Relaxed surfaces of Ta2B (I4/m)

Miller indices refer to the conventional cell with roughly a = 5.8 Å, c = 4.9 Å. A slab's termination, or an adsorbate's site, needn't be the most stable one. Unless it was free, the lattice is the bulk crystal's, which may come from another functional.

A (001) slab with Ta4 beyond the crystal's formula (B8Ta20), relaxed in r2SCAN:
28
Lattice="5.7802 0 0 0 5.7802 0 0 0 24.6305" pbc="T T F"
Ta 3.882 0.914 7.491
Ta 0.914 1.899 7.491
Ta 4.866 3.882 7.491
Ta 1.899 4.866 7.491
B 2.89 2.89 8.501
B 0 0 8.778
Ta 1.95 1.003 9.885
Ta 4.777 1.95 9.885
Ta 1.003 3.83 9.885
Ta 3.83 4.777 9.885
B 0 0 10.899
B 2.89 2.89 11.261
Ta 3.887 0.922 12.315
Ta 0.922 1.893 12.315
Ta 4.858 3.887 12.315
Ta 1.893 4.858 12.315
B 2.89 2.89 13.369
B 0 0 13.732
Ta 1.95 1.003 14.745
Ta 4.777 1.95 14.745
Ta 1.003 3.83 14.745
Ta 3.83 4.777 14.745
B 0 0 15.852
B 2.89 2.89 16.129
Ta 3.882 0.914 17.139
Ta 0.914 1.899 17.139
Ta 4.866 3.882 17.139
Ta 1.899 4.866 17.139

A (001) slab with Ta12 beyond the crystal's formula (B14Ta40), relaxed in r2SCAN:
54
Lattice="5.7802 0 0 0 11.5603 0 0 0 24.6305" pbc="T T F"
Ta 3.916 0.904 7.489
Ta 0.9 1.86 7.512
Ta 4.88 3.92 7.512
Ta 1.864 4.876 7.489
Ta 3.937 6.607 7.488
Ta 0.812 7.618 7.465
Ta 4.968 9.722 7.465
Ta 1.843 10.734 7.488
B 2.89 2.89 8.49
B 0 0.002 8.857
B 0 5.778 8.857
Ta 1.968 1.008 9.894
Ta 4.773 1.96 9.887
Ta 1.007 3.82 9.887
Ta 3.812 4.773 9.894
Ta 1.959 6.8 9.876
Ta 4.764 7.744 9.884
Ta 1.017 9.597 9.884
Ta 3.821 10.541 9.876
B 0 5.788 10.861
B 0 11.552 10.861
B 2.89 2.89 11.302
B 2.89 8.67 11.257
Ta 3.892 0.914 12.311
Ta 0.914 1.888 12.314
Ta 4.866 3.892 12.314
Ta 1.888 4.866 12.311
Ta 3.892 6.694 12.32
Ta 0.914 7.668 12.316
Ta 4.866 9.673 12.316
Ta 1.888 10.646 12.32
B 2.89 8.67 13.328
B 2.89 2.89 13.374
B 0 0.008 13.769
B 0 5.772 13.769
Ta 4.764 1.963 14.747
Ta 1.017 3.817 14.747
Ta 1.968 6.788 14.737
Ta 4.773 7.74 14.743
Ta 1.007 9.601 14.743
Ta 3.812 10.553 14.737
Ta 1.959 1.02 14.754
Ta 3.821 4.761 14.754
B 0 5.782 15.773
B 0 11.558 15.773
B 2.89 8.67 16.14
Ta 3.937 0.827 17.142
Ta 1.843 4.954 17.142
Ta 3.916 6.684 17.141
Ta 0.9 7.64 17.119
Ta 4.88 9.701 17.119
Ta 1.864 10.657 17.141
Ta 0.812 1.838 17.165
Ta 4.968 3.942 17.165

A (001) slab with Ta4 beyond the crystal's formula (B18Ta40), relaxed in r2SCAN:
58
Lattice="8.1744 0 0 0 8.1744 0 0 0 26.6338" pbc="T T F"
B 0 0 7.798
Ta 6.09 0.681 8.463
Ta 3.411 2.033 8.498
Ta 0.681 2.084 8.463
Ta 6.142 3.411 8.498
Ta 2.033 4.763 8.498
Ta 4.763 6.142 8.498
Ta 7.494 6.09 8.463
Ta 2.084 7.494 8.463
B 0 0 9.575
B 4.087 4.087 9.551
B 4.087 0 9.79
B 0 4.087 9.79
Ta 2 0.677 10.884
Ta 7.497 2 10.884
Ta 4.755 2.087 10.894
Ta 2.087 3.419 10.894
Ta 6.088 4.755 10.894
Ta 3.419 6.088 10.894
Ta 0.677 6.174 10.884
Ta 6.174 7.497 10.884
B 4.087 0 11.906
B 0 4.087 11.906
B 4.087 4.087 12.235
B 0 0 12.294
Ta 6.08 0.684 13.317
Ta 3.399 2.003 13.317
Ta 0.684 2.095 13.317
Ta 6.171 3.399 13.317
Ta 2.003 4.775 13.317
Ta 7.491 6.08 13.317
Ta 4.775 6.171 13.317
Ta 2.095 7.491 13.317
B 0 0 14.34
B 4.087 4.087 14.399
B 4.087 0 14.728
B 0 4.087 14.728
Ta 2 0.677 15.749
Ta 7.497 2 15.749
Ta 4.755 2.087 15.74
Ta 2.087 3.419 15.74
Ta 6.088 4.755 15.74
Ta 3.419 6.088 15.74
Ta 0.677 6.174 15.749
Ta 6.174 7.497 15.749
B 4.087 0 16.843
B 0 4.087 16.843
B 0 0 17.059
B 4.087 4.087 17.083
Ta 3.411 2.033 18.136
Ta 6.142 3.411 18.136
Ta 2.033 4.763 18.136
Ta 4.763 6.142 18.136
Ta 6.09 0.681 18.171
Ta 0.681 2.084 18.171
Ta 7.494 6.09 18.171
Ta 2.084 7.494 18.171
B 0 0 18.835
